Relaxed structures: Fddd TiGe2(111) on Pnma NiSi(011)

4 cells of TiGe2(111) on 3 of NiSi(011), with [10-1] along [100]; the film is strained by +1.4% and +1.0% in the plane and −0.4% along its normal. The learned potential PET-MAD placed the film on the substrate, for up to three pairs of terminations. DFT then relaxed up to 6 Å on each side of the interface, with the rest of the substrate held and the rest of the film rigid, and the same atoms of each slab alone.

The interface (48 Ge, 60 Ni, 60 Si and 24 Ti atoms), relaxed in r2SCAN+rVV10:
192
Lattice="5.109 0 0 0 19.4581 0 0 0 38.4" pbc="T T F"
Si 0.875 1.439 6.788
Si 1.681 4.678 6.779
Si 0.875 7.925 6.788
Si 1.681 11.164 6.779
Si 0.875 14.411 6.788
Si 1.681 17.65 6.779
Ni 2.554 0.145 7.511
Ni 5.108 3.39 7.51
Ni 2.554 6.631 7.511
Ni 5.108 9.876 7.51
Ni 2.554 13.117 7.511
Ni 5.108 16.362 7.51
Ni 2.486 2.756 7.757
Ni 0.07 5.998 7.75
Ni 2.486 9.242 7.757
Ni 0.07 12.484 7.75
Ni 2.486 15.728 7.757
Ni 0.07 18.97 7.75
Si 4.177 1.446 8.432
Si 3.487 4.692 8.43
Si 4.177 7.932 8.432
Si 3.487 11.178 8.43
Si 4.177 14.418 8.432
Si 3.487 17.664 8.43
Si 0.937 2.918 9.495
Si 1.618 6.159 9.494
Si 0.937 9.404 9.495
Si 1.618 12.645 9.494
Si 0.937 15.89 9.495
Si 1.618 19.131 9.494
Ni 2.607 1.607 10.228
Ni 5.057 4.851 10.229
Ni 2.607 8.094 10.228
Ni 5.057 11.337 10.229
Ni 2.607 14.58 10.228
Ni 5.057 17.823 10.229
Ni 0.027 1.036 10.555
Ni 2.529 4.28 10.559
Ni 0.027 7.522 10.555
Ni 2.529 10.766 10.559
Ni 0.027 14.008 10.555
Ni 2.529 17.252 10.559
Si 4.188 2.966 11.339
Si 3.477 6.21 11.338
Si 4.188 9.451 11.339
Si 3.477 12.696 11.338
Si 4.188 15.938 11.339
Si 3.477 19.182 11.338
Si 1.64 1.331 12.281
Si 0.914 4.574 12.281
Si 1.64 7.817 12.281
Si 0.914 11.06 12.281
Si 1.64 14.303 12.281
Si 0.914 17.546 12.281
Ni 5.068 0.033 13.057
Ni 2.595 3.276 13.057
Ni 5.068 6.519 13.057
Ni 2.595 9.762 13.057
Ni 5.068 13.005 13.057
Ni 2.595 16.248 13.057
Ni 0.041 2.69 13.408
Ni 2.513 5.933 13.408
Ni 0.041 9.176 13.408
Ni 2.513 12.419 13.408
Ni 0.041 15.662 13.408
Ni 2.513 18.905 13.408
Si 3.469 1.392 14.184
Si 4.195 4.635 14.184
Si 3.469 7.878 14.184
Si 4.195 11.121 14.184
Si 3.469 14.364 14.184
Si 4.195 17.607 14.184
Si 1.62 3.037 15.139
Si 1.626 9.476 15.147
Si 0.929 12.765 15.121
Si 0.922 19.207 15.148
Si 0.881 6.244 15.175
Si 1.669 15.997 15.171
Ni 5.056 1.71 15.883
Ni 2.572 4.963 15.949
Ni 2.601 11.436 15.883
Ni 5.087 14.707 15.919
Ni 5.083 8.162 16.013
Ni 2.585 17.904 16.029
Ni 2.499 1.128 16.222
Ni 2.514 7.578 16.246
Ni 0.057 10.867 16.208
Ni 0.009 4.384 16.277
Ni 2.527 14.115 16.259
Ni 0.043 17.323 16.264
Si 4.236 12.821 16.945
Si 3.411 3.078 16.996
Si 3.47 9.524 16.959
Si 4.204 19.272 16.99
Si 4.091 6.264 17.23
Si 3.574 15.995 17.203
Si 0.885 1.379 17.946
Si 1.681 11.063 17.941
Si 1.588 4.74 18.086
Si 0.939 7.762 18.096
Si 0.955 14.46 18.058
Si 1.637 17.469 18.11
Ni 2.573 0.022 18.608
Ni 5.079 9.769 18.555
Ni 2.65 13.043 18.619
Ni 4.964 3.347 18.669
Ni 0.09 12.396 18.946
Ni 2.432 2.686 19.02
Ni 2.586 9.216 19.04
Ni 5.1 18.915 19.049
Ni 5.108 16.268 19.139
Ni 2.573 6.572 19.215
Ni 2.607 15.699 19.247
Ni 5.059 5.966 19.264
Si 4.186 1.413 19.73
Si 3.516 11.142 19.779
Si 4.267 14.225 19.878
Si 4.333 8.159 20.044
Si 3.266 4.513 20.089
Si 3.589 17.663 20.274
Ge 1.747 12.712 20.747
Ge 1.54 18.907 20.714
Ge 0.625 3.405 20.861
Ge 1.635 8.153 20.861
Ge 1.303 15.719 21.371
Ge 2.685 1.608 21.691
Ge 4.201 6.215 21.712
Ge 0.08 11.017 21.682
Ti 1.605 5.611 22.035
Ti 3.875 15.529 21.97
Ti 0.068 0.998 22.122
Ti 2.653 10.486 22.102
Ti 0.159 8.599 22.891
Ti 2.735 18.365 22.901
Ti 4.073 3.753 23.033
Ge 3.932 12.914 23.035
Ge 0.157 17.701 23.02
Ti 1.394 13.479 23.111
Ge 2.77 7.931 23.309
Ge 1.523 3.153 23.398
Ge 2.574 15.832 24.171
Ge 3.931 1.19 24.31
Ge 0.238 6.033 24.266
Ge 1.394 10.941 24.271
Ge 0.046 15.146 24.547
Ge 1.389 0.503 24.555
Ge 2.783 5.417 24.606
Ge 3.984 10.28 24.564
Ge 4.003 18.01 25.448
Ge 1.47 8.323 25.525
Ge 2.748 13.179 25.476
Ge 0.183 3.441 25.576
Ti 0.164 12.598 25.85
Ti 1.426 17.443 25.843
Ti 2.739 2.845 25.892
Ti 4.024 7.689 25.851
Ti 0.173 0.905 26.842
Ti 1.451 5.769 26.842
Ti 2.728 10.634 26.842
Ti 4.005 15.498 26.842
Ge 2.751 0.261 27.115
Ge 4.028 5.126 27.115
Ge 0.196 9.99 27.115
Ge 1.474 14.855 27.115
Ge 1.461 3.209 28.136
Ge 2.738 8.073 28.136
Ge 4.016 12.938 28.136
Ge 0.184 17.802 28.136
Ge 4.017 2.544 28.458
Ge 0.185 7.409 28.458
Ge 1.463 12.273 28.458
Ge 2.74 17.138 28.458
Ge 1.427 0.637 29.262
Ge 2.704 5.502 29.262
Ge 3.982 10.366 29.262
Ge 0.15 15.231 29.262
Ti 0.179 4.857 29.756
Ti 1.456 9.721 29.756
Ti 2.734 14.586 29.756
Ti 4.011 19.45 29.756
Ti 2.678 2.869 30.653
Ti 3.955 7.734 30.653
Ti 0.123 12.598 30.653
Ti 1.4 17.463 30.653
Ge 0.086 2.401 31.055
Ge 1.363 7.266 31.055
Ge 2.64 12.13 31.055
Ge 3.917 16.995 31.055
Ge 1.847 0.431 31.693
Ge 3.124 5.296 31.693
Ge 4.402 10.161 31.693
Ge 0.57 15.025 31.693

The strained slab of Fddd TiGe2(111) alone (48 Ge and 24 Ti atoms), relaxed in r2SCAN+rVV10:
72
Lattice="5.109 0 0 0 19.4581 0 0 0 24" pbc="T T F"
Ge 1.154 3.291 6.63
Ge 2.431 8.155 6.63
Ge 3.709 13.02 6.63
Ge 4.986 17.884 6.63
Ge 2.879 1.332 7.241
Ge 4.157 6.196 7.241
Ge 0.325 11.06 7.241
Ge 1.602 15.925 7.241
Ti 0.268 0.865 7.704
Ti 1.545 5.73 7.704
Ti 2.822 10.594 7.704
Ti 4.099 15.459 7.704
Ti 4.003 3.75 8.603
Ti 0.171 8.614 8.603
Ti 1.448 13.479 8.603
Ti 2.725 18.343 8.603
Ge 1.487 3.108 9.06
Ge 2.765 7.973 9.06
Ge 4.042 12.837 9.06
Ge 0.21 17.702 9.06
Ge 3.949 1.193 9.856
Ge 0.118 6.058 9.856
Ge 1.395 10.922 9.856
Ge 2.672 15.787 9.856
Ge 1.421 0.552 10.213
Ge 2.698 5.416 10.213
Ge 3.975 10.281 10.213
Ge 0.143 15.145 10.213
Ge 0.15 3.454 11.212
Ge 1.427 8.319 11.212
Ge 2.704 13.184 11.213
Ge 3.982 18.048 11.212
Ti 2.726 2.829 11.505
Ti 4.003 7.694 11.505
Ti 0.171 12.559 11.505
Ti 1.448 17.423 11.505
Ti 0.179 0.912 12.505
Ti 1.456 5.777 12.505
Ti 2.733 10.641 12.505
Ti 4.011 15.506 12.505
Ge 2.756 0.269 12.778
Ge 4.033 5.133 12.778
Ge 0.202 9.998 12.778
Ge 1.479 14.863 12.778
Ge 1.466 3.216 13.8
Ge 2.744 8.081 13.8
Ge 4.021 12.945 13.8
Ge 0.189 17.81 13.8
Ge 4.022 2.552 14.121
Ge 0.191 7.416 14.121
Ge 1.468 12.281 14.121
Ge 2.745 17.145 14.121
Ge 1.432 0.645 14.926
Ge 2.71 5.509 14.926
Ge 3.987 10.374 14.926
Ge 0.155 15.239 14.926
Ti 4.016 0 15.419
Ti 0.184 4.864 15.419
Ti 1.462 9.729 15.419
Ti 2.739 14.593 15.419
Ti 2.683 2.877 16.317
Ti 3.96 7.741 16.317
Ti 0.129 12.606 16.317
Ti 1.406 17.47 16.317
Ge 0.091 2.409 16.719
Ge 1.368 7.274 16.719
Ge 2.645 12.138 16.719
Ge 3.923 17.003 16.719
Ge 1.853 0.439 17.357
Ge 3.13 5.304 17.357
Ge 4.407 10.168 17.357
Ge 0.575 15.033 17.357
